Relaxed surfaces of DyNi2Sb2 (P4/nmm)

Miller indices refer to the conventional cell with roughly a = 4.4 Å, c = 9.8 Å. A slab's termination, or an adsorbate's site, needn't be the most stable one. Unless it was free, the lattice is the bulk crystal's, which may come from another functional.

A (101) slab (4 Dy, 8 Ni and 8 Sb atoms), relaxed in RPBE:
20
Lattice="4.4454 0 0 0 11.0997 0 0 0 23.33" pbc="T T F"
Dy 3.334 5.658 8.247
Sb 3.334 2.505 8.409
Sb 3.334 9.227 8.805
Ni 1.111 7.93 9.024
Ni 1.111 3.703 9.084
Ni 3.334 0.371 10.119
Sb 1.111 5.806 10.41
Ni 3.334 7.216 10.39
Sb 1.111 1.583 10.561
Dy 1.111 9.465 11.444
Dy 3.334 3.833 11.886
Sb 3.334 0.615 12.768
Ni 1.111 6.081 12.94
Sb 3.334 7.492 12.92
Ni 1.111 1.827 13.211
Ni 3.334 9.595 14.246
Ni 3.334 5.367 14.306
Sb 1.111 4.071 14.525
Sb 1.111 10.792 14.921
Dy 1.111 7.64 15.083

A (101) slab with C added as an adsorbate (1 C, 8 Dy, 16 Ni and 16 Sb atoms), relaxed in RPBE with the first 22 atoms held:
41
Lattice="8.8908 0 0 0 11.0997 0 0 0 23.33" pbc="T T F"
Dy 3.334 5.658 6.997
Dy 7.779 5.658 6.997
Sb 3.334 2.505 7.159
Sb 7.779 2.505 7.159
Sb 3.334 9.227 7.555
Sb 7.779 9.227 7.555
Ni 1.111 3.703 7.834
Ni 5.557 3.703 7.834
Ni 1.111 7.93 7.774
Ni 5.557 7.93 7.774
Ni 3.334 0.371 8.869
Ni 7.779 0.371 8.869
Ni 3.334 7.216 9.14
Ni 7.779 7.216 9.14
Sb 1.111 5.806 9.16
Sb 5.557 5.806 9.16
Sb 1.111 1.583 9.311
Sb 5.557 1.583 9.311
Dy 1.111 9.465 10.194
Dy 5.557 9.465 10.194
Dy 3.334 3.833 10.636
Dy 7.779 3.833 10.636
Sb 3.334 0.687 11.513
Sb 7.78 0.489 11.601
Sb 7.782 7.549 11.627
Ni 1.112 6.135 11.66
Ni 5.562 6.134 11.66
Sb 3.336 7.54 11.67
Ni 1.067 1.836 11.95
Ni 5.602 1.835 11.95
Ni 3.335 9.695 12.914
Ni 3.336 5.357 12.998
Sb 1.041 4.121 13.221
Sb 5.629 4.121 13.221
Ni 7.78 5.701 13.337
Ni 7.781 9.451 13.307
Sb 1.127 10.815 13.692
Sb 5.544 10.815 13.692
Dy 1.197 7.571 13.976
Dy 5.475 7.571 13.976
C 7.781 7.603 14.009

A (101) slab with C added as an adsorbate (1 C, 8 Dy, 16 Ni and 16 Sb atoms), relaxed in RPBE with the first 22 atoms held:
41
Lattice="8.8908 0 0 0 11.0997 0 0 0 23.33" pbc="T T F"
Dy 3.334 5.658 6.997
Dy 7.779 5.658 6.997
Sb 3.334 2.505 7.159
Sb 7.779 2.505 7.159
Sb 3.334 9.227 7.555
Sb 7.779 9.227 7.555
Ni 1.111 3.703 7.834
Ni 5.557 3.703 7.834
Ni 1.111 7.93 7.774
Ni 5.557 7.93 7.774
Ni 3.334 0.371 8.869
Ni 7.779 0.371 8.869
Ni 3.334 7.216 9.14
Ni 7.779 7.216 9.14
Sb 1.111 5.806 9.16
Sb 5.557 5.806 9.16
Sb 1.111 1.583 9.311
Sb 5.557 1.583 9.311
Dy 1.111 9.465 10.194
Dy 5.557 9.465 10.194
Dy 3.334 3.833 10.636
Dy 7.779 3.833 10.636
Sb 3.324 0.651 11.521
Sb 7.79 0.652 11.52
Ni 5.555 6.06 11.674
Sb 3.293 7.445 11.674
Sb 7.819 7.445 11.673
Ni 1.11 5.697 11.754
Ni 1.112 2.025 11.946
Ni 5.557 1.835 11.984
C 1.114 3.858 12.028
Ni 3.301 9.609 12.909
Ni 7.811 9.61 12.908
Ni 3.355 5.442 13.204
Ni 7.756 5.443 13.204
Sb 5.556 4.083 13.305
Sb 5.556 10.738 13.629
Sb 1.111 10.886 13.651
Dy 5.557 7.56 13.842
Dy 1.11 7.75 13.837
Sb 1.109 4.493 14.19

A (101) slab (8 Dy, 16 Ni and 16 Sb atoms), relaxed in RPBE with the first 22 atoms held:
40
Lattice="8.8908 0 0 0 11.0997 0 0 0 23.33" pbc="T T F"
Dy 3.334 5.658 6.997
Dy 7.779 5.658 6.997
Sb 3.334 2.505 7.159
Sb 7.779 2.505 7.159
Sb 3.334 9.227 7.555
Sb 7.779 9.227 7.555
Ni 1.111 3.703 7.834
Ni 5.557 3.703 7.834
Ni 1.111 7.93 7.774
Ni 5.557 7.93 7.774
Ni 3.334 0.371 8.869
Ni 7.779 0.371 8.869
Ni 3.334 7.216 9.14
Ni 7.779 7.216 9.14
Sb 1.111 5.806 9.16
Sb 5.557 5.806 9.16
Sb 1.111 1.583 9.311
Sb 5.557 1.583 9.311
Dy 1.111 9.465 10.194
Dy 5.557 9.465 10.194
Dy 3.334 3.833 10.636
Dy 7.779 3.833 10.636
Sb 3.334 0.618 11.519
Sb 7.779 0.617 11.519
Ni 1.112 6.091 11.69
Ni 5.556 6.091 11.69
Sb 3.334 7.504 11.672
Sb 7.78 7.504 11.671
Ni 1.111 1.827 11.957
Ni 5.557 1.827 11.956
Ni 3.334 5.372 13.044
Ni 7.779 5.373 13.045
Ni 3.334 9.606 12.997
Ni 7.78 9.606 12.997
Sb 1.111 4.073 13.267
Sb 5.557 4.073 13.267
Sb 1.111 10.813 13.681
Sb 5.557 10.813 13.681
Dy 1.111 7.662 13.83
Dy 5.558 7.662 13.83
